Relaxed structures from a DFT study of interstitial O at the 1/2⟨110⟩ 60° dislocation in Ir (Fm-3m)

They can include metastable forms and reference structures, such as a clean host or a free molecule. Learned potentials proposed many of the starting structures, and made any amorphous part.

The defect in the dipole's cell (Ir630O), relaxed in PBEsol with the first 423 atoms held:
631
Lattice="41.2196 0 -0.6772 1.2199 26.5685 0.7014 0 0 8.1259" pbc="T T T"
Ir 24.336 1.26 -0.314
Ir 26.027 3.374 -0.24
Ir 27.737 5.492 -0.171
Ir 22.82 5.698 -0.175
Ir 34.148 7.5 -0.118
Ir 38.822 7.468 -0.115
Ir 29.502 7.641 -0.119
Ir 24.94 7.872 -0.109
Ir 20.484 8.04 -0.073
Ir 35.735 9.694 -0.085
Ir 40.367 9.702 -0.11
Ir 31.114 9.81 -0.072
Ir 26.536 10.019 -0.053
Ir 16.011 7.983 0.024
Ir 21.998 10.23 -0.01
Ir 28.119 12.183 -0.007
Ir 23.564 12.403 0.025
Ir 17.475 10.246 0.074
Ir 19.005 12.484 0.07
Ir 25.146 14.57 0.064
Ir 15.953 14.682 0.139
Ir 20.551 14.695 0.09
Ir 22.118 16.889 0.12
Ir 12.946 10.178 0.213
Ir 14.444 12.432 0.158
Ir 11.351 14.57 0.23
Ir 23.715 19.074 0.159
Ir 11.497 7.925 0.259
Ir 9.859 12.287 0.304
Ir 23.893 25.694 0.313
Ir 8.376 9.992 0.387
Ir 5.27 12.09 0.448
Ir 6.76 14.384 0.36
Ir 3.665 16.476 0.445
Ir 2.274 7.549 0.544
Ir 6.922 7.704 0.468
Ir 3.773 9.811 0.503
Ir 2.172 14.21 0.516
Ir 2.463 0.949 0.604
Ir 3.997 3.19 0.607
Ir 0.762 5.301 0.563
Ir 5.506 5.436 0.586
Ir 0.671 11.952 0.553
Ir 7.292 1.122 0.678
Ir 8.803 3.365 0.669
Ir 10.305 5.602 0.677
Ir 12.145 1.304 0.775
Ir 17.028 1.386 0.948
Ir 13.699 3.519 0.879
Ir 21.9 1.357 1.022
Ir 18.641 3.585 1.041
Ir 23.597 3.489 1.104
Ir 15.245 5.711 1.092
Ir 39.614 5.263 1.228
Ir 25.317 5.599 1.183
Ir 20.22 5.746 1.175
Ir 36.484 7.469 1.239
Ir 41.159 7.496 1.235
Ir 31.819 7.558 1.235
Ir 27.206 7.746 1.238
Ir 18.258 8.008 1.315
Ir 22.705 7.995 1.259
Ir 33.421 9.737 1.276
Ir 38.051 9.682 1.26
Ir 28.818 9.905 1.289
Ir 24.265 10.141 1.319
Ir 39.591 11.913 1.266
Ir 30.401 12.073 1.334
Ir 19.733 10.259 1.379
Ir 25.842 12.299 1.363
Ir 21.284 12.469 1.398
Ir 27.432 14.466 1.405
Ir 22.851 14.649 1.43
Ir 5.482 23.209 1.39
Ir 6.988 25.452 1.382
Ir 13.752 7.978 1.495
Ir 15.216 10.219 1.49
Ir 16.726 12.467 1.462
Ir 13.652 14.636 1.533
Ir 18.251 14.704 1.465
Ir 24.428 16.827 1.468
Ir 15.171 16.891 1.512
Ir 19.802 16.921 1.481
Ir 12.038 19.034 1.535
Ir 16.707 19.131 1.51
Ir 21.382 19.122 1.511
Ir 8.789 21.141 1.481
Ir 13.537 21.285 1.504
Ir 18.272 21.353 1.531
Ir 10.291 23.387 1.456
Ir 15.081 23.522 1.514
Ir 11.82 25.629 1.454
Ir 12.154 12.372 1.579
Ir 9.054 14.484 1.645
Ir 10.546 16.768 1.584
Ir 7.398 18.868 1.626
Ir 23.007 21.306 1.554
Ir 19.867 23.557 1.579
Ir 16.652 25.742 1.564
Ir 21.483 25.749 1.647
Ir 9.222 7.81 1.74
Ir 10.664 10.097 1.656
Ir 7.565 12.187 1.735
Ir 5.95 16.577 1.71
Ir 6.079 9.893 1.807
Ir 4.466 14.286 1.794
Ir 1.602 3.119 1.934
Ir 3.131 5.362 1.928
Ir 4.603 7.618 1.871
Ir 1.461 9.747 1.895
Ir 2.972 12.011 1.86
Ir 4.875 1.031 1.997
Ir 6.399 3.274 1.99
Ir 7.892 5.521 1.958
Ir 9.719 1.218 2.072
Ir 11.224 3.461 2.081
Ir 14.583 1.353 2.225
Ir 19.468 1.397 2.347
Ir 16.165 3.555 2.34
Ir 12.782 5.647 2.277
Ir 24.336 1.26 2.395
Ir 21.138 3.581 2.435
Ir 26.027 3.374 2.469
Ir 27.737 5.492 2.538
Ir 17.706 5.741 2.507
Ir 22.82 5.698 2.534
Ir 34.148 7.5 2.59
Ir 38.822 7.468 2.594
Ir 29.502 7.641 2.589
Ir 24.94 7.872 2.6
Ir 20.484 8.04 2.636
Ir 35.735 9.694 2.624
Ir 40.367 9.702 2.598
Ir 31.114 9.81 2.636
Ir 16.011 7.983 2.732
Ir 26.536 10.019 2.656
Ir 21.998 10.23 2.698
Ir 28.119 12.183 2.702
Ir 23.564 12.403 2.733
Ir 4.559 25.355 2.693
Ir 17.475 10.246 2.783
Ir 19.005 12.484 2.778
Ir 25.146 14.57 2.772
Ir 15.953 14.682 2.848
Ir 20.551 14.695 2.799
Ir 17.486 16.921 2.847
Ir 22.118 16.889 2.828
Ir 6.395 21.055 2.807
Ir 11.166 21.22 2.848
Ir 7.888 23.301 2.78
Ir 12.688 23.464 2.837
Ir 9.407 25.544 2.772
Ir 12.946 10.178 2.922
Ir 14.444 12.432 2.867
Ir 11.351 14.57 2.938
Ir 12.857 16.839 2.896
Ir 9.711 18.96 2.923
Ir 14.371 19.093 2.871
Ir 19.045 19.142 2.863
Ir 23.715 19.074 2.867
Ir 15.905 21.333 2.87
Ir 20.639 21.343 2.898
Ir 17.475 23.554 2.904
Ir 14.233 25.7 2.857
Ir 11.497 7.925 2.968
Ir 9.859 12.287 3.013
Ir 8.244 16.68 2.993
Ir 22.258 23.529 2.953
Ir 23.893 25.694 3.022
Ir 19.07 25.762 2.969
Ir 8.376 9.992 3.096
Ir 6.76 14.384 3.069
Ir 5.106 18.754 3.079
Ir 6.922 7.704 3.177
Ir 3.773 9.811 3.212
Ir 5.27 12.09 3.156
Ir 2.172 14.21 3.225
Ir 3.665 16.476 3.154
Ir 2.463 0.949 3.312
Ir 3.997 3.19 3.316
Ir 0.762 5.301 3.272
Ir 5.506 5.436 3.295
Ir 2.274 7.549 3.253
Ir 0.671 11.952 3.262
Ir 7.292 1.122 3.386
Ir 8.803 3.365 3.377
Ir 10.305 5.602 3.386
Ir 12.145 1.304 3.484
Ir 13.699 3.519 3.587
Ir 17.028 1.386 3.657
Ir 21.9 1.357 3.731
Ir 18.641 3.585 3.749
Ir 23.597 3.489 3.813
Ir 15.245 5.711 3.801
Ir 39.614 5.263 3.937
Ir 25.317 5.599 3.892
Ir 20.22 5.746 3.883
Ir 36.484 7.469 3.947
Ir 41.159 7.496 3.944
Ir 31.819 7.558 3.943
Ir 27.206 7.746 3.947
Ir 18.258 8.008 4.023
Ir 22.705 7.995 3.968
Ir 33.421 9.737 3.985
Ir 38.051 9.682 3.968
Ir 28.818 9.905 3.998
Ir 24.265 10.141 4.028
Ir 39.591 11.913 3.974
Ir 30.401 12.073 4.043
Ir 19.733 10.259 4.088
Ir 25.842 12.299 4.071
Ir 21.284 12.469 4.106
Ir 27.432 14.466 4.114
Ir 22.851 14.649 4.139
Ir 5.482 23.209 4.098
Ir 6.988 25.452 4.091
Ir 13.752 7.978 4.203
Ir 15.216 10.219 4.199
Ir 16.726 12.467 4.17
Ir 13.652 14.636 4.241
Ir 18.251 14.704 4.174
Ir 24.428 16.827 4.177
Ir 15.171 16.891 4.221
Ir 19.802 16.921 4.19
Ir 12.038 19.034 4.244
Ir 16.707 19.132 4.218
Ir 21.382 19.122 4.219
Ir 8.789 21.141 4.19
Ir 13.537 21.285 4.213
Ir 18.272 21.353 4.239
Ir 10.291 23.387 4.164
Ir 15.081 23.522 4.222
Ir 11.82 25.629 4.163
Ir 12.154 12.372 4.288
Ir 10.546 16.768 4.292
Ir 7.398 18.868 4.335
Ir 23.007 21.306 4.263
Ir 19.867 23.557 4.287
Ir 16.652 25.742 4.273
Ir 9.222 7.81 4.449
Ir 10.664 10.097 4.365
Ir 7.565 12.187 4.444
Ir 9.054 14.484 4.353
Ir 5.95 16.577 4.419
Ir 21.483 25.749 4.355
Ir 6.079 9.893 4.516
Ir 4.466 14.286 4.503
Ir 1.602 3.119 4.642
Ir 3.131 5.362 4.637
Ir 4.603 7.618 4.579
Ir 1.461 9.747 4.604
Ir 2.972 12.011 4.569
Ir 4.875 1.031 4.705
Ir 6.399 3.274 4.699
Ir 7.892 5.521 4.667
Ir 9.719 1.218 4.78
Ir 11.224 3.461 4.79
Ir 14.583 1.353 4.933
Ir 16.165 3.555 5.048
Ir 12.782 5.647 4.985
Ir 24.336 1.26 5.103
Ir 19.468 1.397 5.056
Ir 21.138 3.581 5.144
Ir 26.027 3.374 5.178
Ir 27.737 5.492 5.246
Ir 17.706 5.741 5.216
Ir 22.82 5.698 5.243
Ir 34.148 7.5 5.299
Ir 38.822 7.468 5.302
Ir 29.502 7.641 5.298
Ir 24.94 7.872 5.308
Ir 20.484 8.04 5.344
Ir 35.735 9.694 5.333
Ir 40.367 9.702 5.307
Ir 31.114 9.81 5.345
Ir 16.011 7.983 5.441
Ir 26.536 10.019 5.365
Ir 21.998 10.23 5.407
Ir 28.119 12.183 5.411
Ir 23.564 12.403 5.442
Ir 4.559 25.355 5.402
Ir 17.475 10.246 5.492
Ir 19.005 12.484 5.487
Ir 25.146 14.57 5.481
Ir 20.551 14.695 5.508
Ir 22.118 16.889 5.537
Ir 6.395 21.055 5.516
Ir 7.888 23.301 5.489
Ir 12.688 23.464 5.546
Ir 9.407 25.544 5.481
Ir 12.946 10.178 5.63
Ir 14.444 12.432 5.576
Ir 11.351 14.57 5.647
Ir 15.953 14.682 5.556
Ir 12.857 16.839 5.605
Ir 17.486 16.921 5.556
Ir 9.711 18.96 5.631
Ir 14.371 19.093 5.58
Ir 19.045 19.142 5.572
Ir 23.715 19.074 5.576
Ir 11.166 21.22 5.557
Ir 15.905 21.333 5.579
Ir 20.639 21.343 5.607
Ir 17.475 23.554 5.613
Ir 14.233 25.7 5.565
Ir 11.497 7.925 5.676
Ir 9.859 12.287 5.722
Ir 8.244 16.68 5.702
Ir 22.258 23.529 5.662
Ir 23.893 25.694 5.73
Ir 19.07 25.762 5.678
Ir 8.376 9.992 5.804
Ir 6.76 14.384 5.778
Ir 5.106 18.754 5.788
Ir 6.922 7.704 5.885
Ir 3.773 9.811 5.921
Ir 5.27 12.09 5.865
Ir 2.172 14.21 5.933
Ir 3.665 16.476 5.862
Ir 2.463 0.949 6.021
Ir 3.997 3.19 6.024
Ir 0.762 5.301 5.981
Ir 5.506 5.436 6.003
Ir 2.274 7.549 5.961
Ir 0.671 11.952 5.971
Ir 7.292 1.122 6.095
Ir 8.803 3.365 6.086
Ir 10.305 5.602 6.094
Ir 12.145 1.304 6.192
Ir 13.699 3.519 6.296
Ir 17.028 1.386 6.366
Ir 21.9 1.357 6.439
Ir 23.597 3.489 6.521
Ir 18.641 3.585 6.458
Ir 15.245 5.711 6.509
Ir 39.614 5.263 6.645
Ir 25.317 5.599 6.6
Ir 20.22 5.746 6.592
Ir 36.484 7.469 6.656
Ir 41.159 7.496 6.652
Ir 31.819 7.558 6.652
Ir 27.206 7.746 6.655
Ir 18.258 8.008 6.732
Ir 22.705 7.995 6.677
Ir 33.421 9.737 6.694
Ir 38.051 9.682 6.677
Ir 28.818 9.905 6.707
Ir 24.265 10.141 6.737
Ir 39.591 11.913 6.683
Ir 19.733 10.259 6.796
Ir 30.401 12.073 6.752
Ir 25.842 12.299 6.78
Ir 21.284 12.469 6.815
Ir 27.432 14.466 6.823
Ir 22.851 14.649 6.848
Ir 5.482 23.209 6.807
Ir 6.988 25.452 6.799
Ir 13.752 7.978 6.912
Ir 15.216 10.219 6.908
Ir 16.726 12.467 6.879
Ir 18.251 14.704 6.882
Ir 24.428 16.827 6.886
Ir 15.171 16.891 6.929
Ir 19.802 16.921 6.899
Ir 16.707 19.132 6.927
Ir 21.382 19.122 6.928
Ir 8.789 21.141 6.899
Ir 13.537 21.285 6.922
Ir 18.272 21.353 6.948
Ir 10.291 23.387 6.873
Ir 15.081 23.522 6.931
Ir 11.82 25.629 6.871
Ir 12.154 12.372 6.997
Ir 13.652 14.636 6.95
Ir 10.546 16.768 7.001
Ir 7.398 18.868 7.043
Ir 12.038 19.034 6.952
Ir 23.007 21.306 6.971
Ir 19.867 23.557 6.996
Ir 16.652 25.742 6.982
Ir 10.664 10.097 7.074
Ir 9.054 14.484 7.062
Ir 5.95 16.577 7.128
Ir 21.483 25.749 7.064
Ir 9.222 7.81 7.158
Ir 6.079 9.893 7.224
Ir 7.565 12.187 7.153
Ir 4.466 14.286 7.211
Ir 3.131 5.362 7.346
Ir 4.603 7.618 7.288
Ir 1.461 9.747 7.313
Ir 2.972 12.011 7.277
Ir 4.875 1.031 7.414
Ir 1.602 3.119 7.351
Ir 6.399 3.274 7.407
Ir 7.892 5.521 7.376
Ir 9.719 1.218 7.489
Ir 11.224 3.461 7.498
Ir 14.583 1.353 7.642
Ir 12.782 5.647 7.694
Ir 19.468 1.397 7.765
Ir 16.165 3.555 7.757
Ir 21.138 3.581 7.852
Ir 17.706 5.741 7.925
Ir 4.559 25.355 8.11
Ir 6.395 21.055 8.225
Ir 7.888 23.301 8.198
Ir 9.407 25.544 8.19
Ir 12.857 16.839 8.313
Ir 17.486 16.921 8.265
Ir 9.711 18.96 8.34
Ir 14.371 19.093 8.289
Ir 19.045 19.142 8.28
Ir 11.166 21.22 8.266
Ir 15.905 21.333 8.287
Ir 20.639 21.343 8.316
Ir 12.688 23.464 8.254
Ir 17.475 23.554 8.321
Ir 14.233 25.7 8.274
Ir 8.244 16.68 8.411
Ir 22.258 23.529 8.371
Ir 19.07 25.762 8.387
Ir 5.106 18.754 8.497
Ir 34.02 0.851 -0.253
Ir 29.178 1.051 -0.29
Ir 38.868 0.867 -0.176
Ir 35.641 3.047 -0.185
Ir 30.854 3.17 -0.221
Ir 32.511 5.319 -0.16
Ir 40.438 3.08 -0.126
Ir 37.246 5.252 -0.139
Ir 37.294 11.894 -0.065
Ir 38.824 14.129 -0.055
Ir 40.339 16.368 -0.079
Ir 41.808 18.609 -0.069
Ir 32.691 11.984 -0.033
Ir 34.266 14.15 0
Ir 29.706 14.345 0.035
Ir 35.829 16.331 0.021
Ir 31.287 16.504 0.077
Ir 26.728 16.74 0.107
Ir 37.304 18.625 0.1
Ir 32.89 18.669 0.131
Ir 34.775 20.584 0.131
Ir 28.34 18.904 0.155
Ir 30.106 21.053 0.215
Ir 25.367 21.24 0.207
Ir 40.302 20.871 0.312
O 35.313 22.464 0.319
Ir 31.841 23.177 0.283
Ir 27.036 23.384 0.27
Ir 28.713 25.506 0.339
Ir 37.199 23.048 0.376
Ir 33.573 25.286 0.363
Ir 41.827 23.078 0.5
Ir 38.558 25.246 0.459
Ir 36.436 0.832 1.132
Ir 31.602 0.946 1.082
Ir 26.758 1.157 1.052
Ir 33.253 3.09 1.148
Ir 28.444 3.271 1.123
Ir 38.034 3.044 1.194
Ir 34.881 5.269 1.204
Ir 30.13 5.401 1.186
Ir 34.991 11.92 1.307
Ir 36.547 14.111 1.332
Ir 41.105 14.156 1.253
Ir 38.083 16.351 1.329
Ir 3.976 20.986 1.341
Ir 2.147 25.288 1.279
Ir 31.984 14.239 1.372
Ir 33.553 16.387 1.411
Ir 29.016 16.636 1.45
Ir 39.554 18.598 1.385
Ir 35.107 18.499 1.496
Ir 30.629 18.787 1.5
Ir 26.035 18.999 1.513
Ir 37.918 20.838 1.625
Ir 32.494 20.95 1.569
Ir 27.743 21.153 1.565
Ir 29.433 23.287 1.637
Ir 24.641 23.47 1.613
Ir 31.13 25.403 1.704
Ir 26.298 25.609 1.682
Ir 2.84 18.652 1.847
Ir 39.419 23.048 1.798
Ir 34.177 23.128 1.816
Ir 36.031 25.19 1.76
Ir 0.055 0.897 1.912
Ir 1.387 16.405 1.882
Ir 40.943 25.255 1.875
Ir 29.178 1.053 2.418
Ir 38.847 0.849 2.534
Ir 34.016 0.86 2.458
Ir 35.643 3.045 2.522
Ir 30.85 3.176 2.484
Ir 32.512 5.318 2.548
Ir 1.525 20.934 2.468
Ir 40.425 3.069 2.582
Ir 37.245 5.251 2.57
Ir 37.294 11.891 2.641
Ir 40.34 16.371 2.631
Ir 41.808 18.612 2.637
Ir 32.691 11.981 2.676
Ir 34.265 14.149 2.709
Ir 38.825 14.129 2.652
Ir 29.709 14.353 2.743
Ir 35.832 16.315 2.736
Ir 3.061 23.124 2.67
Ir 31.29 16.516 2.789
Ir 26.726 16.738 2.816
Ir 37.315 18.587 2.796
Ir 32.88 18.67 2.851
Ir 28.341 18.903 2.863
Ir 35.025 20.823 2.882
Ir 30.111 21.054 2.926
Ir 25.36 21.239 2.913
Ir 40.313 20.881 3.022
Ir 36.784 22.953 3.042
Ir 31.812 23.175 3.004
Ir 27.026 23.383 2.976
Ir 28.713 25.508 3.048
Ir 33.558 25.302 3.1
Ir 41.833 23.085 3.213
Ir 38.458 25.187 3.161
Ir 36.43 0.833 3.843
Ir 31.596 0.955 3.79
Ir 26.759 1.157 3.762
Ir 28.445 3.271 3.832
Ir 38.031 3.044 3.903
Ir 33.253 3.086 3.859
Ir 34.88 5.27 3.912
Ir 30.131 5.4 3.895
Ir 34.991 11.918 4.016
Ir 36.552 14.091 4.038
Ir 41.106 14.155 3.961
Ir 38.087 16.344 4.042
Ir 3.976 20.984 4.05
Ir 2.146 25.287 3.987
Ir 31.985 14.24 4.081
Ir 33.556 16.395 4.117
Ir 39.554 18.613 4.1
Ir 29.014 16.634 4.158
Ir 35.106 18.529 4.169
Ir 30.623 18.789 4.208
Ir 26.036 18.998 4.221
Ir 32.523 20.934 4.277
Ir 37.833 20.862 4.316
Ir 27.72 21.151 4.271
Ir 29.401 23.283 4.341
Ir 24.641 23.469 4.322
Ir 34.306 23.018 4.376
Ir 31.128 25.401 4.414
Ir 26.299 25.608 4.391
Ir 39.387 23.04 4.485
Ir 36.038 25.192 4.472
Ir 0.056 0.895 4.619
Ir 1.387 16.406 4.59
Ir 2.84 18.652 4.556
Ir 40.931 25.25 4.577
Ir 29.179 1.053 5.128
Ir 34.021 0.852 5.166
Ir 38.855 0.856 5.238
Ir 35.643 3.046 5.233
Ir 30.85 3.178 5.2
Ir 1.508 20.939 5.175
Ir 40.429 3.071 5.29
Ir 32.512 5.319 5.256
Ir 37.246 5.252 5.278
Ir 40.341 16.37 5.336
Ir 41.811 18.611 5.347
Ir 37.294 11.891 5.354
Ir 32.692 11.981 5.384
Ir 38.825 14.128 5.362
Ir 34.266 14.151 5.416
Ir 35.834 16.318 5.433
Ir 3.082 23.123 5.377
Ir 29.71 14.354 5.454
Ir 31.288 16.512 5.495
Ir 26.727 16.739 5.524
Ir 37.313 18.594 5.514
Ir 32.871 18.658 5.543
Ir 28.344 18.906 5.573
Ir 35.329 20.833 5.596
Ir 30.11 21.053 5.618
Ir 25.363 21.239 5.624
Ir 40.314 20.88 5.728
Ir 31.829 23.17 5.694
Ir 27.024 23.384 5.692
Ir 36.883 22.996 5.784
Ir 33.549 25.302 5.783
Ir 28.713 25.507 5.756
Ir 41.849 23.086 5.91
Ir 38.478 25.205 5.863
Ir 31.6 0.948 6.494
Ir 26.758 1.156 6.471
Ir 28.443 3.271 6.541
Ir 36.436 0.829 6.551
Ir 38.032 3.044 6.612
Ir 33.253 3.089 6.567
Ir 34.88 5.268 6.62
Ir 30.131 5.4 6.605
Ir 34.991 11.92 6.725
Ir 36.549 14.106 6.746
Ir 41.105 14.156 6.669
Ir 38.084 16.349 6.749
Ir 2.152 25.29 6.692
Ir 31.984 14.239 6.792
Ir 33.553 16.388 6.825
Ir 35.102 18.498 6.833
Ir 39.556 18.599 6.801
Ir 3.982 20.984 6.761
Ir 29.014 16.634 6.867
Ir 30.627 18.789 6.923
Ir 26.035 18.998 6.93
Ir 34.192 23.073 6.934
Ir 32.433 20.925 6.96
Ir 37.878 20.859 7.009
Ir 27.733 21.153 6.98
Ir 29.429 23.284 7.044
Ir 24.638 23.469 7.032
Ir 31.129 25.402 7.125
Ir 26.298 25.608 7.101
Ir 39.45 23.046 7.172
Ir 36.032 25.177 7.175
Ir 0.059 0.898 7.328
Ir 1.387 16.405 7.3
Ir 2.84 18.652 7.264
Ir 40.955 25.258 7.282
Ir 1.51 20.929 7.88
Ir 3.052 23.121 8.083

The defect in the perfect supercell (Ir243O), relaxed in PBEsol with the first 33 atoms held:
244
Lattice="21.1117 0 1.3543 11.7287 19.9043 1.3543 0 0 8.1259" pbc="T T T"
Ir 7.037 0 1.354
Ir 5.473 4.423 1.354
Ir 10.165 4.423 1.354
Ir 6.255 2.212 2.709
Ir 3.128 4.423 2.709
Ir 7.819 4.423 2.709
Ir 14.075 6.635 2.709
Ir 23.457 6.635 2.709
Ir 20.33 8.846 2.709
Ir 7.037 0 4.063
Ir 5.473 4.423 4.063
Ir 10.165 4.423 4.063
Ir 21.112 6.635 4.063
Ir 17.984 8.846 4.063
Ir 6.255 2.212 5.417
Ir 3.128 4.423 5.417
Ir 7.819 4.423 5.417
Ir 14.075 6.635 5.417
Ir 23.457 6.635 5.417
Ir 20.33 8.846 5.417
Ir 7.037 0 6.772
Ir 5.473 4.423 6.772
Ir 10.165 4.423 6.772
Ir 21.112 6.635 6.772
Ir 17.984 8.846 6.772
Ir 6.255 2.212 8.126
Ir 3.128 4.423 8.126
Ir 7.819 4.423 8.126
Ir 14.075 6.635 8.126
Ir 23.457 6.635 8.126
Ir 20.33 8.846 8.126
Ir 21.112 6.635 9.48
Ir 17.984 8.846 9.48
Ir 16.403 0.059 1.319
Ir 17.987 2.231 1.35
Ir 2.349 0.001 1.354
Ir 11.724 0.003 1.352
Ir 3.911 2.212 1.354
Ir 8.6 2.212 1.354
Ir 13.289 2.215 1.355
Ir 14.855 4.429 1.354
Ir 7.037 6.633 1.354
Ir 11.731 6.628 1.357
Ir 16.42 6.637 1.354
Ir 8.602 8.841 1.356
Ir 13.297 8.841 1.355
Ir 10.173 11.039 1.351
Ir 14.86 11.055 1.355
Ir 11.742 13.26 1.358
Ir 13.31 15.479 1.35
Ir 29.853 15.381 2.522
Ir 0.007 0.011 2.709
Ir 4.693 0.002 2.709
Ir 9.382 0.002 2.709
Ir 14.069 0.005 2.709
Ir 18.802 0.059 2.709
Ir 1.567 2.215 2.708
Ir 10.945 2.212 2.708
Ir 15.634 2.231 2.708
Ir 20.342 2.234 2.708
Ir 12.51 4.423 2.708
Ir 17.203 4.431 2.708
Ir 21.901 4.434 2.708
Ir 4.692 6.634 2.708
Ir 9.384 6.63 2.709
Ir 18.767 6.637 2.709
Ir 6.256 8.842 2.709
Ir 10.95 8.839 2.709
Ir 15.64 8.845 2.709
Ir 25.02 8.841 2.709
Ir 26.578 11.048 2.708
Ir 7.82 11.054 2.708
Ir 12.516 11.051 2.708
Ir 17.205 11.056 2.709
Ir 21.889 11.053 2.708
Ir 9.393 13.253 2.708
Ir 14.083 13.266 2.709
Ir 18.766 13.268 2.709
Ir 23.441 13.26 2.706
Ir 28.146 13.265 2.71
Ir 10.964 15.477 2.708
Ir 15.643 15.481 2.708
Ir 20.323 15.481 2.707
Ir 24.959 15.478 2.675
Ir 12.512 17.693 2.708
Ir 17.203 17.694 2.708
Ir 21.888 17.695 2.709
Ir 26.579 17.697 2.709
Ir 31.28 17.697 2.708
Ir 2.347 0.001 4.061
Ir 11.724 0.003 4.064
Ir 16.402 0.059 4.096
Ir 3.912 2.213 4.063
Ir 8.6 2.213 4.063
Ir 13.289 2.215 4.061
Ir 17.987 2.231 4.067
Ir 14.855 4.428 4.063
Ir 19.552 4.431 4.063
Ir 7.036 6.633 4.063
Ir 11.731 6.628 4.061
Ir 16.42 6.637 4.063
Ir 8.602 8.84 4.061
Ir 13.296 8.841 4.062
Ir 22.667 8.836 4.063
Ir 10.173 11.04 4.066
Ir 24.222 11.039 4.062
Ir 14.861 11.054 4.062
Ir 19.547 11.056 4.063
Ir 25.761 13.214 4.063
Ir 11.741 13.26 4.059
Ir 16.425 13.267 4.062
Ir 21.105 13.266 4.063
Ir 27.097 15.387 4.063
Ir 13.309 15.478 4.067
Ir 17.988 15.481 4.062
Ir 22.656 15.48 4.063
O 28.906 16.052 4.064
Ir 14.861 17.694 4.061
Ir 19.547 17.694 4.062
Ir 24.233 17.697 4.063
Ir 28.929 17.979 4.063
Ir 0.007 0.005 5.417
Ir 4.695 0.002 5.417
Ir 9.38 0.002 5.417
Ir 14.069 0.008 5.42
Ir 18.771 0.008 5.419
Ir 1.567 2.214 5.417
Ir 10.944 2.213 5.417
Ir 15.632 2.236 5.425
Ir 20.333 2.218 5.419
Ir 12.51 4.422 5.417
Ir 17.201 4.432 5.418
Ir 21.895 4.425 5.418
Ir 4.691 6.632 5.418
Ir 9.383 6.632 5.418
Ir 18.766 6.637 5.418
Ir 6.256 8.844 5.416
Ir 10.953 8.829 5.412
Ir 15.639 8.847 5.417
Ir 25.019 8.842 5.418
Ir 7.821 11.045 5.419
Ir 12.519 11.048 5.415
Ir 26.578 11.047 5.418
Ir 17.203 11.056 5.417
Ir 21.889 11.053 5.417
Ir 9.406 13.21 5.438
Ir 14.085 13.265 5.416
Ir 18.765 13.268 5.417
Ir 23.441 13.26 5.421
Ir 28.146 13.26 5.418
Ir 11.007 15.477 5.438
Ir 15.654 15.48 5.411
Ir 20.324 15.481 5.419
Ir 12.522 17.695 5.418
Ir 17.202 17.694 5.417
Ir 21.888 17.695 5.417
Ir 26.58 17.697 5.416
Ir 31.281 17.698 5.416
Ir 24.961 15.48 5.451
Ir 29.853 15.38 5.604
Ir 2.349 0.001 6.772
Ir 11.728 0 6.772
Ir 16.418 0.018 6.771
Ir 3.912 2.212 6.771
Ir 8.6 2.213 6.771
Ir 13.29 2.217 6.771
Ir 17.987 2.221 6.771
Ir 14.85 4.447 6.772
Ir 19.549 4.428 6.772
Ir 7.037 6.63 6.772
Ir 11.73 6.63 6.771
Ir 16.421 6.641 6.771
Ir 8.603 8.838 6.771
Ir 13.295 8.842 6.772
Ir 22.674 8.845 6.772
Ir 10.182 11.018 6.772
Ir 14.861 11.055 6.771
Ir 19.546 11.057 6.772
Ir 24.236 11.053 6.773
Ir 11.75 13.253 6.771
Ir 16.422 13.268 6.771
Ir 21.104 13.269 6.774
Ir 25.799 13.262 6.774
Ir 13.332 15.476 6.771
Ir 17.981 15.481 6.77
Ir 22.649 15.478 6.78
Ir 27.365 15.475 6.765
Ir 14.862 17.694 6.771
Ir 19.545 17.694 6.771
Ir 24.23 17.695 6.773
Ir 28.936 17.697 6.766
Ir 0.007 0.01 8.125
Ir 4.692 0.002 8.126
Ir 9.379 0.001 8.126
Ir 14.07 0.008 8.123
Ir 18.771 0.008 8.123
Ir 1.567 2.215 8.125
Ir 10.944 2.213 8.126
Ir 15.632 2.236 8.117
Ir 20.333 2.217 8.123
Ir 12.51 4.423 8.126
Ir 17.201 4.432 8.124
Ir 21.895 4.425 8.126
Ir 4.691 6.632 8.126
Ir 9.383 6.631 8.126
Ir 18.767 6.638 8.126
Ir 6.255 8.844 8.127
Ir 10.954 8.829 8.131
Ir 15.639 8.846 8.126
Ir 25.021 8.843 8.126
Ir 7.822 11.046 8.124
Ir 12.518 11.048 8.127
Ir 26.583 11.049 8.126
Ir 17.202 11.056 8.126
Ir 21.889 11.055 8.126
Ir 9.408 13.211 8.105
Ir 14.084 13.264 8.127
Ir 18.761 13.267 8.126
Ir 23.451 13.263 8.126
Ir 28.142 13.259 8.126
Ir 11.009 15.479 8.106
Ir 15.653 15.48 8.131
Ir 20.306 15.48 8.126
Ir 25.004 15.479 8.125
Ir 29.724 15.474 8.126
Ir 12.522 17.695 8.123
Ir 17.203 17.694 8.125
Ir 21.887 17.694 8.126
Ir 26.589 17.689 8.126
Ir 31.284 17.703 8.125
Ir 19.551 4.429 9.48
Ir 22.675 8.845 9.48
Ir 19.547 11.056 9.479
Ir 24.235 11.053 9.478
Ir 16.424 13.266 9.482
Ir 21.104 13.268 9.479
Ir 25.798 13.262 9.478
Ir 17.983 15.481 9.483
Ir 22.651 15.479 9.472
Ir 27.365 15.473 9.486
Ir 14.861 17.695 9.481
Ir 19.546 17.694 9.48
Ir 24.23 17.695 9.478
Ir 28.935 17.697 9.484
